Relaxed structures: Fm-3m Cu(111) on R-3c Al2O3(0001)

13 cells of Cu(111) on 4 of Al2O3(0001), with [4-1-3] along [1-210]; the film is strained by +4.4% and +4.4% in the plane and −2.9% along its normal. The learned potential PET-MAD placed the film on the substrate, for up to three pairs of terminations. DFT then relaxed up to 6 Å on each side of the interface, with the rest of the substrate held and the rest of the film rigid, and the same atoms of each slab alone.

The interface (Al64Cu78O96), relaxed in r2SCAN+rVV10:
238
Lattice="9.4981 0 0 -4.7491 8.2256 0 0 0 40.96" pbc="T T F"
Al 0.001 2.742 6.649
Al 4.75 2.742 6.649
Al -2.374 6.855 6.649
Al 2.375 6.855 6.649
O 3.249 0.062 6.841
O 7.998 0.062 6.841
O 0.804 1.268 6.842
O 5.553 1.268 6.842
O 3.071 2.781 6.841
O 7.82 2.781 6.841
O 0.875 4.175 6.841
O 5.624 4.175 6.841
O -1.571 5.381 6.842
O 3.178 5.381 6.842
O 0.697 6.894 6.841
O 5.446 6.894 6.841
Al 2.375 1.37 7.724
Al 7.124 1.37 7.724
Al 0 5.483 7.724
Al 4.749 5.483 7.724
Al 0 0 7.987
Al 4.749 0 7.987
Al -2.374 4.112 7.987
Al 2.375 4.112 7.987
O 1.637 0.089 8.988
O 6.386 0.089 8.988
O 3.853 1.371 8.989
O 8.602 1.371 8.989
O 1.634 2.649 8.988
O 6.383 2.649 8.988
O -0.737 4.202 8.988
O 4.012 4.202 8.988
O 1.478 5.484 8.989
O 6.227 5.484 8.989
O -0.74 6.762 8.988
O 4.009 6.762 8.988
Al 0 2.741 9.863
Al 4.749 2.741 9.863
Al -2.375 6.854 9.863
Al 2.375 6.854 9.863
Al 2.374 1.371 10.32
Al 7.123 1.371 10.32
Al 0 5.484 10.32
Al 4.749 5.484 10.32
O 0.727 1.482 11.165
O 5.476 1.482 11.165
O -1.454 2.742 11.165
O 3.295 2.742 11.165
O 0.727 4.001 11.165
O 5.476 4.001 11.165
O -1.647 5.595 11.165
O 3.102 5.595 11.165
O -3.829 6.855 11.165
O 0.92 6.855 11.165
O -1.647 8.114 11.165
O 3.102 8.114 11.165
Al 0 0 12.003
Al 4.749 0 12.003
Al -2.375 4.113 12.003
Al 2.375 4.113 12.003
Al 0 2.742 12.486
Al 4.749 2.742 12.486
Al -2.375 6.855 12.486
Al 2.374 6.855 12.486
O 1.454 0 13.324
O 6.203 0 13.324
O -0.727 1.26 13.324
O 4.022 1.26 13.324
O 1.647 2.853 13.324
O 6.396 2.853 13.324
O -0.92 4.113 13.324
O 3.829 4.113 13.324
O -3.102 5.372 13.324
O 1.647 5.372 13.324
O -0.727 6.966 13.324
O 4.022 6.966 13.324
Al 2.374 1.371 14.162
Al 7.124 1.371 14.162
Al 0 5.484 14.162
Al 4.749 5.484 14.162
Al 0 0 14.645
Al 4.749 0 14.645
Al -2.375 4.113 14.645
Al 2.375 4.113 14.645
O 3.102 0.111 15.483
O 7.851 0.111 15.483
O 0.92 1.371 15.483
O 5.669 1.371 15.483
O 3.102 2.631 15.483
O 7.851 2.631 15.483
O 0.727 4.224 15.483
O 5.476 4.224 15.483
O -1.454 5.484 15.483
O 3.295 5.484 15.483
O 0.727 6.743 15.483
O 5.476 6.743 15.483
Al 0 2.742 16.321
Al 4.749 2.742 16.321
Al -2.375 6.855 16.321
Al 2.374 6.855 16.321
Al 2.374 1.371 16.803
Al 7.124 1.371 16.803
Al 0 5.484 16.803
Al 4.749 5.484 16.803
O -0.727 1.482 17.642
O 4.022 1.482 17.642
O 1.454 2.742 17.642
O 6.203 2.742 17.642
O -0.727 4.001 17.642
O 4.022 4.001 17.642
O -3.102 5.595 17.642
O 1.647 5.595 17.642
O -0.92 6.855 17.642
O 3.829 6.855 17.642
O -3.102 8.114 17.642
O 1.647 8.114 17.642
Al -0.001 0 18.472
Al -2.373 4.114 18.473
Al 2.373 4.113 18.476
Al 0 8.225 18.471
Al -0.001 2.744 18.958
Al 4.748 2.743 18.958
Al -2.373 6.855 18.96
Al 2.373 6.851 18.959
O 3.27 0.016 19.812
O 0.74 1.273 19.811
O 5.483 1.275 19.82
O 3.11 2.838 19.83
O 7.85 2.831 19.808
O 0.909 4.124 19.802
O 5.647 4.118 19.827
O -1.637 5.38 19.805
O 3.13 5.386 19.82
O 5.483 6.942 19.827
O 0.724 6.952 19.795
O 3.278 8.22 19.818
Al 2.361 1.375 20.799
Al 7.122 1.364 20.792
Al 0.003 5.49 20.784
Al 4.758 5.481 20.805
Al -0.001 0 21.059
Al -2.361 4.107 21.059
Al 2.369 4.127 21.065
Al -0.011 8.22 21.053
O 6.309 0.089 21.95
O 8.62 1.307 21.946
O -0.788 4.211 21.941
O 1.516 5.455 21.932
O -0.716 6.812 21.93
O 1.56 0.106 21.969
O 3.857 1.305 21.983
O 1.658 2.726 21.968
O 6.421 2.693 21.954
O 3.943 4.213 21.993
O 6.273 5.408 21.992
O 4.074 6.815 22.005
Al 4.751 2.731 22.35
Al -0.016 2.736 22.399
Al -2.373 6.863 22.405
Al 2.381 6.87 22.405
Cu 3.513 1.513 24.348
Cu 6.621 4.874 24.343
Cu -0.305 5.348 24.342
Cu 4.705 6.672 24.287
Cu 7.791 0.392 24.441
Cu 0.901 0.883 24.377
Cu 1.567 3.38 24.42
Cu 4.047 4.126 24.363
Cu 0.556 7.895 24.416
Cu 6.034 2.319 24.463
Cu -0.967 2.863 24.649
Cu 2.217 5.934 24.635
Cu -2.051 7.291 24.724
Cu 4.487 2.652 26.349
Cu 5.18 5.184 26.337
Cu 6.343 0.774 26.401
Cu -0.585 1.332 26.441
Cu 1.975 1.923 26.363
Cu 7.019 3.322 26.448
Cu 0.193 3.954 26.427
Cu 2.685 4.45 26.441
Cu -1.71 5.697 26.437
Cu 0.74 6.452 26.434
Cu 3.386 7.073 26.407
Cu -3.644 7.669 26.421
Cu 3.845 0.169 26.463
Cu 2.297 0.5 28.386
Cu 4.894 1.193 28.41
Cu 7.437 1.806 28.393
Cu 0.515 2.424 28.383
Cu 3.046 3.021 28.399
Cu 5.573 3.709 28.386
Cu -1.316 4.302 28.418
Cu 1.237 4.976 28.407
Cu 3.77 5.589 28.389
Cu -3.178 6.199 28.381
Cu -0.644 6.853 28.413
Cu 1.931 7.495 28.387
Cu 4.484 8.109 28.424
Cu 7.801 0.327 30.385
Cu 0.86 0.96 30.385
Cu 3.417 1.593 30.385
Cu 5.974 2.225 30.385
Cu -0.967 2.858 30.385
Cu 1.591 3.491 30.385
Cu 4.148 4.124 30.385
Cu 6.705 4.756 30.385
Cu -0.236 5.389 30.385
Cu 2.321 6.022 30.385
Cu 4.878 6.655 30.385
Cu -2.063 7.287 30.385
Cu 0.494 7.92 30.385
Cu 3.785 0.113 32.366
Cu 6.342 0.746 32.366
Cu -0.599 1.379 32.366
Cu 1.959 2.011 32.366
Cu 4.516 2.644 32.366
Cu 7.073 3.277 32.366
Cu 0.132 3.91 32.366
Cu 2.689 4.542 32.366
Cu 5.246 5.175 32.366
Cu -1.695 5.808 32.366
Cu 0.862 6.441 32.366
Cu 3.42 7.073 32.366
Cu -3.521 7.706 32.366
Cu 2.324 0.536 34.328
Cu 4.881 1.169 34.328
Cu 7.438 1.801 34.328
Cu 0.497 2.434 34.328
Cu 3.054 3.067 34.328
Cu 5.612 3.7 34.328
Cu -1.329 4.332 34.328
Cu 1.228 4.965 34.328
Cu 3.785 5.598 34.328
Cu -3.156 6.231 34.328
Cu -0.599 6.863 34.328
Cu 1.958 7.496 34.328
Cu 4.516 8.129 34.328

The strained slab of Fm-3m Cu(111) alone (Cu78), relaxed in r2SCAN+rVV10:
78
Lattice="9.4981 0 0 -4.7491 8.2256 0 0 0 23.04" pbc="T T F"
Cu 7.778 0.316 6.59
Cu 0.837 0.949 6.59
Cu 3.394 1.582 6.59
Cu 5.951 2.214 6.59
Cu -0.99 2.847 6.59
Cu 1.567 3.48 6.59
Cu 4.124 4.113 6.59
Cu 6.682 4.745 6.59
Cu -0.259 5.378 6.59
Cu 2.298 6.011 6.59
Cu 4.855 6.644 6.59
Cu -2.086 7.276 6.59
Cu 0.471 7.909 6.59
Cu 3.759 0.106 8.551
Cu 6.316 0.739 8.551
Cu -0.625 1.372 8.551
Cu 1.932 2.004 8.551
Cu 4.489 2.637 8.551
Cu 7.046 3.27 8.551
Cu 0.105 3.903 8.551
Cu 2.663 4.535 8.551
Cu 5.22 5.168 8.551
Cu -1.721 5.801 8.551
Cu 0.836 6.434 8.551
Cu 3.393 7.066 8.551
Cu -3.548 7.699 8.551
Cu 2.297 0.529 10.529
Cu 4.854 1.162 10.529
Cu 7.411 1.795 10.529
Cu 0.47 2.427 10.529
Cu 3.027 3.06 10.529
Cu 5.585 3.693 10.529
Cu -1.356 4.326 10.529
Cu 1.201 4.958 10.529
Cu 3.758 5.591 10.529
Cu -3.183 6.224 10.529
Cu -0.626 6.857 10.529
Cu 1.931 7.489 10.529
Cu 4.489 8.122 10.529
Cu 7.776 0.32 12.507
Cu 0.835 0.953 12.507
Cu 3.392 1.585 12.507
Cu 5.95 2.218 12.507
Cu -0.991 2.851 12.507
Cu 1.566 3.484 12.507
Cu 4.123 4.116 12.507
Cu 6.68 4.749 12.507
Cu -0.261 5.382 12.507
Cu 2.296 6.014 12.507
Cu 4.854 6.647 12.507
Cu -2.087 7.28 12.507
Cu 0.47 7.913 12.507
Cu 3.76 0.106 14.488
Cu 6.318 0.738 14.488
Cu -0.623 1.371 14.488
Cu 1.934 2.004 14.488
Cu 4.491 2.637 14.488
Cu 7.048 3.269 14.488
Cu 0.107 3.902 14.488
Cu 2.664 4.535 14.488
Cu 5.222 5.168 14.488
Cu -1.719 5.8 14.488
Cu 0.838 6.433 14.488
Cu 3.395 7.066 14.488
Cu -3.546 7.699 14.488
Cu 2.299 0.528 16.45
Cu 4.856 1.161 16.45
Cu 7.413 1.794 16.45
Cu 0.473 2.427 16.45
Cu 3.03 3.059 16.45
Cu 5.587 3.692 16.45
Cu -1.354 4.325 16.45
Cu 1.203 4.958 16.45
Cu 3.76 5.59 16.45
Cu -3.181 6.223 16.45
Cu -0.623 6.856 16.45
Cu 1.934 7.489 16.45
Cu 4.491 8.121 16.45
